Relaxed crystal structures

Ba2AsF (Pmmn), relaxed in r2SCAN:
{"group": "Pmmn", "origin": 2, "cell": {"a": 4.459, "b": 4.893, "c": 11.688}, "sites": [["Ba", "2a", 0.25, 0.25, 0.8887], ["Ba", "2b", 0.25, 0.75, 0.6133], ["As", "2a", 0.25, 0.25, 0.1771], ["F", "2a", 0.25, 0.25, 0.5266]]}

Ca2AsF (I-42d), relaxed in r2SCAN:
{"group": "I-42d", "cell": {"a": 6.869, "c": 7.452}, "sites": [["Ca", "8d", 0.1912, 0.25, 0.125], ["As", "4b", 0, 0, 0.5], ["F", "4a", 0, 0, 0]]}

Sr2SbF (Pmmn), relaxed in r2SCAN:
{"group": "Pmmn", "origin": 2, "cell": {"a": 4.467, "b": 4.769, "c": 11.318}, "sites": [["Sr", "2a", 0.25, 0.25, 0.8851], ["Sr", "2b", 0.25, 0.75, 0.5963], ["Sb", "2a", 0.25, 0.25, 0.1865], ["F", "2a", 0.25, 0.25, 0.5255]]}

Ba2AsCl (R-3m), relaxed in r2SCAN:
{"group": "R-3m", "cell": {"a": 4.747, "c": 22.622}, "sites": [["Ba", "6c", 0, 0, 0.257], ["As", "3a", 0, 0, 0], ["Cl", "3b", 0, 0, 0.5]]}

Ca2PF (P21/c), relaxed in r2SCAN:
{"group": "P2_1/c", "cell": {"a": 6.89, "b": 7.35, "c": 6.66, "beta": 103.6}, "sites": [["Ca", "4e", 0.0622, 0.3748, 0.2621], ["Ca", "4e", 0.5811, 0.2607, 0.006], ["P", "4e", 0.2997, 0.0638, 0.1835], ["F", "4e", 0.1301, 0.6453, 0.1138]]}

Ca2PF (Pnma), relaxed in r2SCAN:
{"group": "Pnma", "cell": {"a": 13.968, "b": 4.198, "c": 6.366}, "sites": [["Ca", "4c", 0.4736, 0.25, 0.749], ["Ca", "4c", 0.3054, 0.25, 0.2857], ["P", "4c", 0.1368, 0.25, 0.0441], ["F", "4c", 0.4429, 0.25, 0.1001]]}
